Relaxed structures: Y3ScO6

In Y3ScO6, one Y atom in 12 was replaced by V, Mo or Bi. All runs used one cell of 40 atoms, in which the atoms and the lattice relaxed.

Y3ScO6 (R-3), relaxed in HISS:
{"group": "R-3", "cell": {"a": 9.407, "c": 10.931}, "sites": [["O", "18f", 0.0276, 0.8422, 0.8796], ["O", "18f", 0.0279, 0.8184, 0.4036], ["Sc", "3a", 0, 0, 0], ["Sc", "3b", 0, 0, 0.5], ["Y", "18f", 0.0411, 0.7741, 0.206]]}

V substituting for Y in Y3ScO6 (R-3), 1 in 12, spin-polarized, relaxed in HSE06:
40
Lattice="4.7073 2.7056 -7.2611 -4.6613 2.7153 -7.2278 -0.0313 5.3917 7.2336" pbc="T T T"
O 1.848 5.188 -10.142
O -0.69 7.095 -10.106
Sc 0.019 5.382 -9.053
O 0.682 3.69 -8.019
O -1.809 5.655 -8.016
O 1.154 6.877 -8.043
O 3.076 2.923 -5.94
Y 0.86 3.245 -5.886
O -3.683 3.995 -5.914
Y -2.301 5.739 -5.872
Y 1.457 7.232 -5.899
O 0.59 9.295 -5.938
Y -2.355 2.37 -5.051
Y 3.83 4.866 -5.009
O -0.592 6.898 -4.976
Y -1.44 8.958 -4.979
O -0.997 4.13 -4.899
O 1.62 5.206 -4.906
Sc -0.003 5.459 -3.606
O -1.106 9.141 -2.786
O 0.62 3.908 -2.33
Y 2.33 8.452 -2.269
Y 1.474 1.779 -2.209
O -1.55 5.777 -2.222
Y -3.772 5.987 -2.212
O 0.9 6.75 -2.218
Y -1.415 3.594 -1.405
Y 2.309 5.076 -1.407
O 3.69 6.839 -1.38
V -0.82 7.538 -1.396
O -0.609 1.508 -1.313
O -2.992 7.884 -1.195
Sc 4.666 8.093 -0.024
O -0.737 7.096 0.579
O -1.108 3.908 0.745
O 1.834 5.177 0.741
Sc -0.008 5.399 1.757
O -1.842 5.633 2.826
O 1.073 6.873 2.841
O 0.726 3.722 2.857

V substituting for Y in Y3ScO6 (R-3), 1 in 12, spin-polarized, relaxed in PBEsol:
40
Lattice="4.6958 2.6987 -7.2198 -4.6421 2.7078 -7.1819 -0.0347 5.3719 7.188" pbc="T T T"
O 1.847 5.178 -10.089
O -0.681 7.078 -10.045
Sc 0.026 5.368 -8.997
O 0.697 3.688 -7.968
O -1.798 5.638 -7.971
O 1.156 6.862 -8.002
O 3.066 2.916 -5.9
O -3.666 3.985 -5.88
Y 1.457 7.208 -5.865
O 0.587 9.26 -5.904
Y 0.859 3.237 -5.845
Y -2.29 5.723 -5.835
Y -2.346 2.362 -5.032
Y 3.823 4.854 -4.986
O -0.994 4.117 -4.866
O 1.62 5.189 -4.872
O -0.586 6.878 -4.95
Y -1.435 8.929 -4.949
Sc -0.001 5.446 -3.584
O -1.096 9.086 -2.762
O 0.621 3.887 -2.323
Y 2.318 8.427 -2.259
Y 1.472 1.768 -2.186
O -1.539 5.766 -2.198
Y -3.757 5.969 -2.195
O 0.894 6.728 -2.193
Y -1.41 3.582 -1.408
Y 2.302 5.059 -1.408
O 3.676 6.818 -1.384
V -0.819 7.517 -1.392
O -0.609 1.504 -1.308
O -2.977 7.854 -1.17
Sc 4.644 8.063 -0.029
O -0.738 7.069 0.566
O -1.105 3.89 0.737
O 1.832 5.164 0.733
Sc -0.009 5.382 1.741
O 0.729 3.712 2.835
O -1.839 5.611 2.804
O 1.067 6.851 2.825

V substituting for Y in Y3ScO6 (R-3), 1 in 12, spin-polarized, relaxed in r2SCAN:
40
Lattice="4.7216 2.7131 -7.2609 -4.6722 2.722 -7.2258 -0.0324 5.4054 7.2324" pbc="T T T"
O 1.852 5.206 -10.147
O -0.69 7.11 -10.107
Sc 0.022 5.396 -9.05
O 0.696 3.709 -8.013
O -1.809 5.667 -8.014
O 1.156 6.896 -8.043
O 3.085 2.931 -5.939
Y 0.864 3.255 -5.879
O -3.69 4.007 -5.918
Y -2.305 5.755 -5.867
Y 1.464 7.25 -5.896
O 0.592 9.316 -5.939
Y -2.361 2.376 -5.059
Y 3.844 4.88 -5.014
O -0.592 6.917 -4.974
Y -1.444 8.981 -4.978
O -1 4.141 -4.894
O 1.628 5.22 -4.899
Sc -0.003 5.475 -3.604
O -1.103 9.154 -2.781
O 0.624 3.914 -2.334
Y 2.335 8.476 -2.267
Y 1.479 1.781 -2.202
O -1.554 5.791 -2.222
Y -3.781 6.002 -2.208
O 0.899 6.769 -2.214
Y -1.419 3.602 -1.413
Y 2.316 5.088 -1.413
O 3.699 6.857 -1.383
V -0.821 7.557 -1.398
O -0.612 1.512 -1.312
O -2.997 7.9 -1.186
Sc 4.676 8.112 -0.026
O -0.741 7.111 0.574
O -1.107 3.918 0.741
O 1.839 5.196 0.738
Sc -0.008 5.413 1.756
O -1.845 5.644 2.825
O 1.072 6.89 2.844
O 0.731 3.737 2.856

V substituting for Y in Y3ScO6 (R-3), 1 in 12, spin-polarized, relaxed in HISS:
40
Lattice="4.6991 2.7021 -7.2471 -4.655 2.7119 -7.2151 -0.0305 5.384 7.22" pbc="T T T"
O 1.843 5.18 -10.121
O -0.689 7.086 -10.087
Sc 0.016 5.375 -9.038
O 0.672 3.682 -8.005
O -1.807 5.648 -8.003
O 1.15 6.866 -8.029
O 3.072 2.92 -5.932
Y 0.858 3.241 -5.872
O -3.678 3.989 -5.904
Y -2.298 5.732 -5.86
Y 1.454 7.223 -5.887
O 0.59 9.283 -5.93
Y -2.35 2.366 -5.044
Y 3.824 4.862 -5.002
O -0.591 6.889 -4.965
Y -1.439 8.947 -4.972
O -0.996 4.125 -4.889
O 1.616 5.199 -4.896
Sc -0.004 5.452 -3.598
O -1.106 9.13 -2.781
O 0.619 3.902 -2.328
Y 2.325 8.44 -2.262
Y 1.471 1.779 -2.205
O -1.548 5.767 -2.22
Y -3.766 5.977 -2.207
O 0.896 6.74 -2.213
Y -1.415 3.589 -1.406
Y 2.306 5.071 -1.406
O 3.686 6.831 -1.376
V -0.822 7.531 -1.393
O -0.607 1.504 -1.31
O -2.98 7.874 -1.192
Sc 4.661 8.082 -0.023
O -0.735 7.084 0.581
O -1.106 3.903 0.744
O 1.831 5.17 0.741
Sc -0.009 5.392 1.753
O -1.838 5.624 2.82
O 1.071 6.863 2.834
O 0.726 3.717 2.85

Mo substituting for Y in Y3ScO6 (R-3), 1 in 12, spin-polarized, relaxed in HSE06:
40
Lattice="4.6958 2.7354 -7.2955 -4.6781 2.7501 -7.2786 -0.0215 5.381 7.2481" pbc="T T T"
O -1.078 3.893 -10.178
O 1.843 5.227 -10.18
O -0.71 7.16 -10.175
Sc -0.005 5.454 -9.127
O 0.624 3.738 -8.06
O -1.833 5.702 -8.083
O 1.129 6.923 -8.093
O 3.062 2.954 -5.998
O 0.592 9.34 -6.023
Y 0.839 3.258 -5.907
O -3.694 4.016 -5.943
Y -2.311 5.765 -5.922
Y 1.442 7.261 -5.941
Y -2.369 2.383 -5.062
Y -1.452 9.007 -5.078
Y 3.813 4.894 -5.039
O -0.606 6.932 -5.017
O -1.008 4.151 -4.943
O 1.601 5.223 -4.949
Sc -0.018 5.492 -3.636
O 0.614 3.934 -2.357
O -1.595 5.739 -2.282
Y -3.793 5.996 -2.255
O 0.953 6.761 -2.26
Y 2.346 8.479 -2.3
Y 1.469 1.823 -2.249
Y -1.421 3.613 -1.414
Y 2.302 5.1 -1.414
O 3.7 6.864 -1.389
Mo -0.859 7.636 -1.433
O -0.596 1.519 -1.326
O -2.989 7.944 -1.251
Sc 0.001 0.01 0.006
O -0.728 7.038 0.641
O -1.117 3.898 0.747
O 1.83 5.165 0.735
Sc -0.011 5.394 1.765
O -1.853 5.624 2.84
O 1.083 6.883 2.83
O 0.727 3.705 2.865

Mo substituting for Y in Y3ScO6 (R-3), 1 in 12, spin-polarized, relaxed in PBEsol:
40
Lattice="4.6817 2.7321 -7.2547 -4.6588 2.7456 -7.2349 -0.0231 5.3581 7.2003" pbc="T T T"
O -1.064 3.874 -10.117
O 1.842 5.22 -10.125
O -0.703 7.145 -10.118
Sc -0.001 5.443 -9.077
O 1.129 6.909 -8.053
O 0.63 3.728 -8.017
O -1.823 5.689 -8.039
O 3.049 2.951 -5.967
O 0.589 9.308 -5.999
Y 0.833 3.253 -5.868
O -3.677 4.006 -5.91
Y -2.302 5.749 -5.888
Y 1.441 7.238 -5.91
Y -1.446 8.982 -5.059
Y -2.359 2.376 -5.041
Y 3.802 4.882 -5.016
O -0.601 6.916 -4.995
O -1.007 4.142 -4.909
O 1.597 5.209 -4.918
Sc -0.02 5.49 -3.612
O 0.616 3.918 -2.353
Y 2.336 8.454 -2.293
Y 1.468 1.817 -2.231
O -1.581 5.729 -2.246
Y -3.775 5.976 -2.24
O 0.948 6.741 -2.233
Y -1.413 3.601 -1.415
Y 2.295 5.084 -1.416
O 3.686 6.843 -1.395
Mo -0.859 7.625 -1.432
O -0.591 1.515 -1.323
O -2.966 7.914 -1.234
Sc -0.003 0.009 0.003
O -0.732 7.009 0.623
O -1.112 3.877 0.739
O 1.825 5.15 0.725
Sc -0.012 5.374 1.748
O 0.731 3.691 2.845
O -1.849 5.6 2.817
O 1.078 6.862 2.807

Mo substituting for Y in Y3ScO6 (R-3), 1 in 12, spin-polarized, relaxed in r2SCAN:
40
Lattice="4.7092 2.7452 -7.2974 -4.6904 2.7596 -7.28 -0.0218 5.3941 7.2475" pbc="T T T"
O -1.075 3.906 -10.183
O 1.847 5.248 -10.186
O -0.713 7.179 -10.181
Sc -0.004 5.472 -9.131
O 0.632 3.756 -8.059
O -1.835 5.717 -8.084
O 1.13 6.945 -8.096
O 3.069 2.965 -6.003
O 0.594 9.365 -6.032
Y 0.841 3.27 -5.903
O -3.703 4.029 -5.948
Y -2.318 5.783 -5.921
Y 1.448 7.282 -5.941
Y -2.375 2.389 -5.069
Y -1.456 9.034 -5.086
Y 3.825 4.91 -5.045
O -0.607 6.955 -5.018
O -1.012 4.164 -4.941
O 1.607 5.239 -4.947
Sc -0.019 5.512 -3.636
O 0.617 3.943 -2.363
O -1.599 5.756 -2.279
Y -3.803 6.012 -2.253
O 0.956 6.78 -2.26
Y 2.351 8.505 -2.3
Y 1.474 1.828 -2.246
Y -1.425 3.623 -1.421
Y 2.309 5.114 -1.421
O 3.708 6.883 -1.391
Mo -0.862 7.66 -1.435
O -0.597 1.524 -1.326
O -2.997 7.965 -1.247
Sc -0.001 0.01 0.005
O -0.733 7.051 0.636
O -1.116 3.907 0.744
O 1.833 5.183 0.731
Sc -0.011 5.407 1.764
O -1.857 5.635 2.841
O 1.082 6.902 2.83
O 0.733 3.718 2.867

Mo substituting for Y in Y3ScO6 (R-3), 1 in 12, spin-polarized, relaxed in HISS:
40
Lattice="4.6894 2.7307 -7.2815 -4.6732 2.745 -7.2657 -0.0205 5.375 7.236" pbc="T T T"
O -1.08 3.886 -10.157
O 1.839 5.219 -10.159
O -0.71 7.149 -10.155
Sc -0.006 5.444 -9.111
O -1.831 5.692 -8.069
O 1.126 6.913 -8.078
O 0.621 3.733 -8.045
O 3.059 2.949 -5.987
O 0.591 9.327 -6.012
Y 0.84 3.253 -5.895
O -3.69 4.01 -5.933
Y -2.309 5.757 -5.91
Y 1.441 7.252 -5.928
Y -2.365 2.378 -5.054
Y -1.45 8.994 -5.069
Y 3.809 4.888 -5.031
O -0.605 6.922 -5.005
O -1.006 4.145 -4.934
O 1.598 5.215 -4.94
Sc -0.016 5.48 -3.63
O 0.613 3.929 -2.353
O -1.593 5.731 -2.281
O 0.951 6.75 -2.258
Y 2.342 8.468 -2.291
Y 1.466 1.822 -2.245
Y -3.789 5.987 -2.249
Y -1.422 3.608 -1.413
Y 2.3 5.093 -1.413
O 3.695 6.855 -1.382
Mo -0.857 7.62 -1.429
O -0.596 1.517 -1.322
O -2.988 7.933 -1.248
Sc 0.003 0.011 0.006
O -0.727 7.03 0.644
O -1.115 3.894 0.747
O 1.828 5.159 0.735
Sc -0.01 5.386 1.764
O -1.849 5.617 2.836
O 1.082 6.873 2.825
O 0.726 3.702 2.86

Bi substituting for Y in Y3ScO6 (R-3), 1 in 12, relaxed in HSE06:
40
Lattice="4.7219 2.7303 -7.314 -4.7271 2.7295 -7.3177 0.0033 5.4582 7.3153" pbc="T T T"
O -1.124 4.093 -10.27
O 1.851 5.234 -10.201
O -0.729 7.197 -10.193
Sc -0.001 5.475 -9.147
O 0.782 3.789 -8.072
O -1.848 5.686 -8.079
O 1.12 6.96 -8.076
Sc 4.711 2.738 -7.308
O 3.101 2.958 -5.988
O -3.722 4.021 -5.988
O 0.622 9.402 -6
Y 0.879 3.273 -5.917
Y -2.329 5.79 -5.915
Y 1.453 7.309 -5.91
Y -1.456 9.071 -5.073
Y -2.409 2.396 -5.04
O -1.002 4.159 -4.997
Y 3.846 4.912 -5.046
O 1.618 5.221 -4.987
O -0.617 6.975 -4.974
Sc 0.003 5.438 -3.669
O -1.65 5.622 -2.379
O 1.064 6.72 -2.377
Y 1.457 1.864 -2.272
O 0.61 3.938 -2.328
Y -3.869 5.998 -2.257
Y 2.412 8.526 -2.259
Y -1.464 3.593 -1.384
Y 2.334 5.113 -1.387
Bi -0.874 7.627 -1.395
O -3.166 7.973 -1.359
O -0.619 1.52 -1.321
O 3.706 6.894 -1.294
O -1.129 3.968 0.783
O 1.84 5.216 0.775
O -0.721 7.159 0.798
Sc 0.006 5.438 1.851
O 0.72 3.734 2.892
O -1.847 5.693 2.891
O 1.122 6.938 2.884

Bi substituting for Y in Y3ScO6 (R-3), 1 in 12, relaxed in PBEsol:
40
Lattice="4.7076 2.7208 -7.2778 -4.7119 2.7193 -7.2812 0.0035 5.4411 7.2799" pbc="T T T"
O -1.114 4.067 -10.216
O 1.849 5.22 -10.147
O -0.731 7.171 -10.141
Sc 0.002 5.459 -9.097
O 0.788 3.781 -8.03
O -1.844 5.663 -8.04
O 1.116 6.941 -8.035
Sc 4.696 2.729 -7.269
O 3.09 2.949 -5.957
O -3.708 4.007 -5.958
O 0.62 9.368 -5.969
Y 0.875 3.258 -5.883
Y -2.322 5.771 -5.881
Y 1.451 7.285 -5.874
Y -1.452 9.039 -5.052
Y -2.401 2.386 -5.017
O -1.001 4.144 -4.973
Y 3.835 4.896 -5.024
O 1.615 5.2 -4.964
O -0.614 6.954 -4.951
Sc 0.004 5.418 -3.654
O -1.653 5.599 -2.382
O 1.072 6.699 -2.378
Y 1.453 1.859 -2.256
O 0.607 3.924 -2.314
Y -3.86 5.976 -2.243
Y 2.407 8.501 -2.244
Y -1.46 3.583 -1.379
Y 2.326 5.096 -1.382
Bi -0.87 7.607 -1.398
O -3.159 7.946 -1.355
O -0.614 1.519 -1.314
O 3.691 6.871 -1.284
O -1.124 3.953 0.781
O 1.836 5.202 0.773
O -0.722 7.135 0.811
Sc 0.006 5.421 1.846
O 0.72 3.719 2.878
O -1.844 5.671 2.879
O 1.123 6.919 2.873

Bi substituting for Y in Y3ScO6 (R-3), 1 in 12, relaxed in r2SCAN:
40
Lattice="4.7342 2.7374 -7.3166 -4.7387 2.736 -7.32 0.0035 5.4728 7.3181" pbc="T T T"
O -1.12 4.102 -10.275
O 1.856 5.252 -10.205
O -0.734 7.212 -10.197
Sc 0.001 5.489 -9.148
O 0.789 3.805 -8.072
O -1.851 5.696 -8.08
O 1.12 6.979 -8.076
Sc 4.723 2.745 -7.31
O 3.108 2.966 -5.992
O -3.73 4.031 -5.992
O 0.624 9.425 -6.004
Y 0.88 3.28 -5.916
Y -2.334 5.806 -5.913
Y 1.458 7.328 -5.907
Y 3.857 4.925 -5.051
Y -1.46 9.094 -5.079
Y -2.414 2.401 -5.045
O -1.005 4.169 -4.996
O 1.623 5.233 -4.987
O -0.618 6.995 -4.974
Sc 0.004 5.452 -3.671
O -1.656 5.637 -2.385
O 1.071 6.738 -2.385
Y 1.462 1.869 -2.268
O 0.612 3.947 -2.331
Y -3.88 6.012 -2.254
Y 2.418 8.55 -2.256
Y -1.467 3.603 -1.387
Y 2.339 5.126 -1.39
Bi -0.877 7.647 -1.4
O -3.172 7.992 -1.357
O -0.619 1.525 -1.319
O 3.714 6.911 -1.291
O -1.127 3.978 0.782
O 1.843 5.234 0.774
O -0.726 7.173 0.799
Sc 0.007 5.452 1.853
O 0.724 3.747 2.895
O -1.85 5.704 2.895
O 1.122 6.957 2.888

Bi substituting for Y in Y3ScO6 (R-3), 1 in 12, relaxed in HISS:
40
Lattice="4.7146 2.727 -7.297 -4.7204 2.7264 -7.3009 0.0034 5.4508 7.298" pbc="T T T"
O -1.124 4.093 -10.247
O 1.848 5.227 -10.177
O -0.727 7.189 -10.168
Sc -0.001 5.468 -9.127
O 0.778 3.783 -8.055
O -1.846 5.679 -8.061
O 1.118 6.949 -8.058
Sc 4.705 2.735 -7.292
O 3.096 2.955 -5.976
O -3.716 4.015 -5.975
O 0.62 9.39 -5.988
Y 0.878 3.269 -5.902
Y -2.326 5.783 -5.9
Y 1.451 7.3 -5.895
Y -1.455 9.06 -5.063
Y -2.404 2.393 -5.031
O -1.001 4.154 -4.983
Y 3.84 4.906 -5.035
O 1.614 5.215 -4.973
O -0.616 6.966 -4.96
Sc 0.003 5.432 -3.659
O -1.643 5.619 -2.365
O 1.059 6.711 -2.368
Y 1.456 1.861 -2.265
O 0.609 3.933 -2.324
Y 2.406 8.514 -2.253
Y -3.862 5.989 -2.249
Y -1.462 3.587 -1.382
Y 2.331 5.106 -1.385
Bi -0.874 7.616 -1.391
O -3.158 7.961 -1.353
O -0.617 1.517 -1.317
O 3.701 6.885 -1.292
O -1.126 3.963 0.782
O 1.837 5.209 0.774
O -0.721 7.149 0.785
Sc 0.006 5.431 1.844
O 0.719 3.73 2.885
O -1.843 5.686 2.881
O 1.117 6.93 2.873
